Relaxed structures: Cmcm Nb2B3(010) on R-3m Ba2NF(0001)

8 cells of Nb2B3(010) on 6 of Ba2NF(0001), with [102] along [1-100]; the film is strained by +4.3% and −4.5% in the plane and −0.1% along its normal. The learned potential PET-MAD placed the film on the substrate, for up to three pairs of terminations. DFT then relaxed up to 6 Å on each side of the interface, with the rest of the substrate held and the rest of the film rigid, and the same atoms of each slab alone.

The interface (96 B, 48 Ba, 24 F, 24 N and 64 Nb atoms), relaxed in r2SCAN+rVV10:
256
Lattice="-5.9652 -3.444 0 5.9652 -10.332 0 0 0 60.48" pbc="T T F"
F 3.957 -11.487 7.72
F 1.969 -8.043 7.72
F -0.02 -4.599 7.72
Ba 3.915 -9.222 8.981
Ba 1.927 -5.778 8.981
Ba -0.062 -2.334 8.981
Ba 0.038 -9.168 9.074
Ba -1.95 -5.724 9.074
Ba -3.938 -2.28 9.074
N 1.975 -10.335 10.465
N -0.014 -6.891 10.465
N -2.002 -3.446 10.465
N 5.955 -10.326 10.697
N 3.967 -6.882 10.697
N 1.979 -3.438 10.697
Ba 4.005 -11.459 12.039
Ba 2.016 -8.015 12.039
Ba 0.028 -4.571 12.039
Ba -0.024 -11.489 12.081
Ba -2.013 -8.046 12.081
Ba -4.001 -4.602 12.081
F 0 -9.184 13.942
F 3.977 -9.184 13.942
F -1.988 -5.74 13.942
F 1.988 -5.74 13.942
F -3.977 -2.296 13.942
F 0 -2.296 13.942
Ba 1.988 -10.332 15.724
Ba 0 -6.888 15.724
Ba 3.977 -6.888 15.724
Ba -1.988 -3.444 15.724
Ba 1.988 -3.444 15.724
Ba 0 0 15.724
N 0 -11.48 17.227
N -1.988 -8.036 17.227
N 1.988 -8.036 17.227
N -3.977 -4.592 17.227
N 0 -4.592 17.227
N -1.988 -1.148 17.227
Ba 0 -9.184 18.729
Ba 3.977 -9.184 18.729
Ba -1.988 -5.74 18.729
Ba 1.988 -5.74 18.729
Ba -3.977 -2.296 18.729
Ba 0 -2.296 18.729
F 1.988 -10.332 20.511
F 0 -6.888 20.511
F 3.977 -6.888 20.511
F -1.988 -3.444 20.511
F 1.988 -3.444 20.511
F 0 0 20.511
Ba 0 -11.48 22.294
Ba -1.988 -8.036 22.294
Ba 1.988 -8.036 22.294
Ba -3.977 -4.592 22.294
Ba 0 -4.592 22.294
Ba -1.988 -1.148 22.294
N 0 -9.184 23.796
N 3.977 -9.184 23.796
N -1.988 -5.74 23.796
N 1.988 -5.74 23.796
N -3.977 -2.296 23.796
N 0 -2.296 23.796
Ba 1.988 -10.332 25.298
Ba 0 -6.888 25.298
Ba 3.977 -6.888 25.298
Ba -1.988 -3.444 25.298
Ba 1.988 -3.444 25.298
Ba 0 0 25.298
F 0 -11.48 27.081
F -1.988 -8.036 27.081
F 1.988 -8.036 27.081
F -3.977 -4.592 27.081
F 0 -4.592 27.081
F -1.988 -1.148 27.081
Ba 0.044 -9.204 28.841
Ba -1.949 -5.758 28.838
Ba -3.953 -2.323 28.842
Ba 4.007 -9.212 28.89
Ba 2.026 -5.766 28.881
Ba 0.037 -2.335 28.885
N -1.973 -3.427 30.244
N 1.971 -10.291 30.325
N 0.033 -6.87 30.251
N -3.952 -6.916 30.435
N 3.989 -6.92 30.432
N -5.957 -3.443 30.403
Ba -1.879 -8.077 31.838
Ba -1.977 -1.216 31.849
Ba 0.057 -11.523 31.877
Ba 2.042 -8.069 31.883
Ba -3.922 -4.64 31.871
Ba 0.041 -4.648 31.89
F 0.022 -2.291 33.234
F 3.75 -9.377 33.584
F 2.098 -5.188 33.613
Nb 2.896 -10.704 35.326
Nb -3.079 -7.311 35.344
Nb -0.088 -2.127 35.325
Nb -0.091 -9.001 35.393
Nb 4.36 -8.177 35.361
Nb 1.41 -6.397 35.355
Nb -1.629 -4.761 35.41
Nb -4.51 -2.923 35.41
B 0.644 -11.145 36.064
B 5.178 -10.323 36.086
B -2.293 -9.471 36.091
B 2.112 -8.542 36.081
B -0.832 -6.87 36.082
B -3.842 -5.136 36.077
B 0.608 -4.255 36.09
B -2.298 -2.549 36.084
B -0.089 -12.444 36.976
B 1.409 -9.867 36.971
B -1.59 -8.15 36.982
B 2.89 -7.284 36.981
B -0.092 -5.572 36.983
B -3.07 -3.842 36.99
B 1.397 -2.985 36.97
B -1.578 -1.252 36.97
Nb 2.145 -12.023 37.933
Nb -0.818 -10.298 37.933
Nb 3.636 -9.435 37.897
Nb 0.644 -7.721 37.935
Nb -2.324 -5.991 37.939
Nb 2.147 -5.133 37.899
Nb -5.299 -4.27 37.915
Nb -0.842 -3.409 37.916
B -0.091 -12.449 38.819
B 1.409 -9.869 38.819
B -1.586 -8.147 38.822
B 2.894 -7.286 38.821
B -0.085 -5.567 38.822
B -3.071 -3.841 38.824
B 1.399 -2.98 38.82
B -1.576 -1.258 38.82
B 0.661 -11.161 39.711
B 5.127 -10.296 39.706
B -2.329 -9.439 39.709
B 2.152 -8.578 39.708
B -0.836 -6.856 39.712
B -3.816 -5.136 39.712
B 0.661 -4.274 39.707
B -2.326 -2.546 39.71
Nb 2.896 -10.73 40.596
Nb -0.087 -9.008 40.596
Nb 4.387 -8.147 40.596
Nb -3.07 -7.286 40.596
Nb 1.404 -6.425 40.596
Nb -1.578 -4.703 40.596
Nb -4.561 -2.981 40.596
Nb -0.087 -2.12 40.596
B 0.657 -11.161 41.522
B 5.131 -10.3 41.522
B -2.325 -9.439 41.522
B 2.149 -8.578 41.522
B -0.834 -6.856 41.522
B -3.817 -5.133 41.522
B 0.657 -4.272 41.522
B -2.325 -2.55 41.522
B -0.09 -12.451 42.477
B 1.402 -9.868 42.477
B -1.581 -8.146 42.477
B 2.893 -7.285 42.477
B -0.09 -5.563 42.477
B -3.072 -3.841 42.477
B 1.402 -2.98 42.477
B -1.581 -1.258 42.477
Nb 2.148 -12.02 43.19
Nb -0.835 -10.299 43.19
Nb 3.639 -9.438 43.19
Nb 0.656 -7.715 43.19
Nb -2.326 -5.994 43.19
Nb 2.148 -5.133 43.19
Nb -5.309 -4.271 43.19
Nb -0.835 -3.41 43.19
Nb -0.091 -12.451 45.078
Nb 1.4 -9.868 45.078
Nb -1.582 -8.146 45.078
Nb 2.892 -7.285 45.078
Nb -0.091 -5.563 45.078
Nb -3.074 -3.841 45.078
Nb 1.4 -2.98 45.078
Nb -1.582 -1.258 45.078
B 2.146 -12.022 45.791
B -0.836 -10.3 45.791
B 3.638 -9.439 45.791
B 0.655 -7.717 45.791
B -2.327 -5.995 45.791
B 2.146 -5.134 45.791
B -5.31 -4.273 45.791
B -0.836 -3.412 45.791
B 2.894 -10.73 46.745
B -0.089 -9.008 46.745
B 4.385 -8.147 46.745
B -3.071 -7.286 46.745
B 1.402 -6.425 46.745
B -1.58 -4.703 46.745
B -4.563 -2.981 46.745
B -0.089 -2.12 46.745
Nb 0.658 -11.161 47.672
Nb 5.132 -10.3 47.672
Nb -2.324 -9.439 47.672
Nb 2.15 -8.578 47.672
Nb -0.833 -6.856 47.672
Nb -3.816 -5.134 47.672
Nb 0.658 -4.273 47.672
Nb -2.324 -2.551 47.672
B 2.894 -10.732 48.525
B -0.089 -9.01 48.525
B 4.385 -8.149 48.525
B -3.071 -7.288 48.525
B 1.402 -6.427 48.525
B -1.58 -4.705 48.525
B -4.563 -2.983 48.525
B -0.089 -2.122 48.525
B 2.149 -12.024 49.424
B -0.834 -10.302 49.424
B 3.64 -9.441 49.424
B 0.658 -7.719 49.424
B -2.325 -5.997 49.424
B 2.149 -5.136 49.424
B -5.308 -4.275 49.424
B -0.834 -3.414 49.424
Nb -0.087 -12.452 50.29
Nb 1.404 -9.869 50.29
Nb -1.579 -8.147 50.29
Nb 2.895 -7.286 50.29
Nb -0.087 -5.564 50.29
Nb -3.07 -3.842 50.29
Nb 1.404 -2.981 50.29
Nb -1.579 -1.259 50.29
B 2.151 -12.022 51.218
B -0.832 -10.3 51.218
B 3.642 -9.439 51.218
B 0.659 -7.717 51.218
B -2.323 -5.995 51.218
B 2.151 -5.134 51.218
B -5.306 -4.273 51.218
B -0.832 -3.412 51.218
B 2.894 -10.731 52.152
B -0.089 -9.009 52.152
B 4.385 -8.148 52.152
B -3.072 -7.287 52.152
B 1.402 -6.426 52.152
B -1.58 -4.704 52.152
B -4.563 -2.982 52.152
B -0.089 -2.121 52.152
Nb 0.655 -11.161 52.837
Nb 5.129 -10.3 52.837
Nb -2.327 -9.439 52.837
Nb 2.147 -8.578 52.837
Nb -0.836 -6.856 52.837
Nb -3.819 -5.134 52.837
Nb 0.655 -4.273 52.837
Nb -2.327 -2.551 52.837

The strained slab of Cmcm Nb2B3(010) alone (96 B and 64 Nb atoms), relaxed in r2SCAN+rVV10:
160
Lattice="-5.9652 -3.444 0 5.9652 -10.332 0 0 0 30.72" pbc="T T F"
Nb 2.91 -10.73 6.631
Nb -0.072 -9.008 6.631
Nb 4.402 -8.147 6.631
Nb -3.055 -7.286 6.631
Nb 1.419 -6.425 6.631
Nb -1.564 -4.703 6.631
Nb -4.546 -2.981 6.631
Nb -0.072 -2.12 6.631
B 0.673 -11.161 7.306
B 5.147 -10.3 7.306
B -2.309 -9.439 7.306
B 2.165 -8.578 7.306
B -0.818 -6.856 7.306
B -3.8 -5.134 7.306
B 0.674 -4.273 7.306
B -2.309 -2.551 7.306
B -0.072 -12.452 8.213
B 1.419 -9.869 8.213
B -1.563 -8.147 8.213
B 2.911 -7.286 8.213
B -0.072 -5.564 8.213
B -3.055 -3.842 8.213
B 1.419 -2.981 8.213
B -1.563 -1.259 8.213
Nb 2.165 -12.022 9.148
Nb -0.817 -10.3 9.148
Nb 3.656 -9.439 9.148
Nb 0.674 -7.717 9.148
Nb -2.309 -5.995 9.148
Nb 2.165 -5.134 9.148
Nb -5.291 -4.273 9.148
Nb -0.817 -3.412 9.148
B -0.072 -12.452 10.053
B 1.419 -9.869 10.053
B -1.563 -8.147 10.053
B 2.911 -7.286 10.053
B -0.072 -5.564 10.053
B -3.055 -3.842 10.053
B 1.419 -2.981 10.053
B -1.563 -1.259 10.053
B 0.674 -11.161 10.94
B 5.148 -10.3 10.94
B -2.309 -9.439 10.94
B 2.165 -8.578 10.94
B -0.818 -6.856 10.94
B -3.8 -5.134 10.94
B 0.674 -4.273 10.94
B -2.309 -2.551 10.94
Nb 2.911 -10.73 11.823
Nb -0.072 -9.008 11.823
Nb 4.402 -8.147 11.823
Nb -3.054 -7.286 11.823
Nb 1.42 -6.425 11.823
Nb -1.563 -4.703 11.823
Nb -4.545 -2.981 11.823
Nb -0.072 -2.12 11.823
B 0.673 -11.161 12.75
B 5.147 -10.3 12.75
B -2.31 -9.439 12.75
B 2.164 -8.578 12.75
B -0.819 -6.856 12.75
B -3.801 -5.134 12.75
B 0.673 -4.273 12.75
B -2.31 -2.551 12.75
B -0.074 -12.451 13.704
B 1.417 -9.868 13.704
B -1.565 -8.146 13.704
B 2.908 -7.285 13.704
B -0.074 -5.563 13.704
B -3.057 -3.841 13.704
B 1.417 -2.98 13.704
B -1.565 -1.258 13.704
Nb 2.163 -12.021 14.417
Nb -0.82 -10.299 14.417
Nb 3.654 -9.438 14.417
Nb 0.672 -7.716 14.417
Nb -2.311 -5.994 14.417
Nb 2.163 -5.133 14.417
Nb -5.293 -4.272 14.417
Nb -0.82 -3.411 14.417
Nb -0.075 -12.451 16.306
Nb 1.416 -9.868 16.306
Nb -1.567 -8.146 16.306
Nb 2.907 -7.285 16.306
Nb -0.075 -5.563 16.306
Nb -3.058 -3.841 16.306
Nb 1.416 -2.98 16.306
Nb -1.567 -1.258 16.306
B 2.162 -12.022 17.018
B -0.821 -10.3 17.018
B 3.653 -9.439 17.018
B 0.671 -7.717 17.018
B -2.312 -5.995 17.018
B 2.162 -5.134 17.018
B -5.295 -4.273 17.018
B -0.821 -3.412 17.018
B 2.909 -10.731 17.973
B -0.073 -9.009 17.973
B 4.4 -8.148 17.973
B -3.056 -7.287 17.973
B 1.418 -6.426 17.973
B -1.565 -4.704 17.973
B -4.547 -2.982 17.973
B -0.073 -2.121 17.973
Nb 0.674 -11.162 18.899
Nb 5.148 -10.3 18.899
Nb -2.309 -9.44 18.899
Nb 2.165 -8.579 18.899
Nb -0.818 -6.856 18.899
Nb -3.8 -5.135 18.899
Nb 0.674 -4.274 18.899
Nb -2.309 -2.551 18.899
B 2.909 -10.732 19.753
B -0.074 -9.011 19.753
B 4.4 -8.149 19.753
B -3.056 -7.288 19.753
B 1.418 -6.428 19.753
B -1.565 -4.706 19.753
B -4.547 -2.984 19.753
B -0.074 -2.123 19.753
B 2.164 -12.024 20.651
B -0.818 -10.302 20.651
B 3.656 -9.441 20.651
B 0.673 -7.719 20.651
B -2.309 -5.997 20.651
B 2.164 -5.136 20.651
B -5.292 -4.275 20.651
B -0.818 -3.414 20.651
Nb -0.072 -12.452 21.517
Nb 1.419 -9.869 21.517
Nb -1.563 -8.147 21.517
Nb 2.91 -7.286 21.517
Nb -0.072 -5.564 21.517
Nb -3.055 -3.842 21.517
Nb 1.419 -2.981 21.517
Nb -1.563 -1.259 21.517
B 2.166 -12.023 22.445
B -0.817 -10.3 22.445
B 3.657 -9.44 22.445
B 0.675 -7.718 22.445
B -2.308 -5.995 22.445
B 2.166 -5.135 22.445
B -5.29 -4.274 22.445
B -0.817 -3.413 22.445
B 2.909 -10.731 23.38
B -0.074 -9.009 23.38
B 4.4 -8.148 23.38
B -3.056 -7.287 23.38
B 1.418 -6.426 23.38
B -1.565 -4.704 23.38
B -4.548 -2.982 23.38
B -0.074 -2.121 23.38
Nb 0.671 -11.162 24.065
Nb 5.145 -10.301 24.065
Nb -2.312 -9.44 24.065
Nb 2.162 -8.579 24.065
Nb -0.82 -6.857 24.065
Nb -3.803 -5.135 24.065
Nb 0.671 -4.274 24.065
Nb -2.312 -2.552 24.065
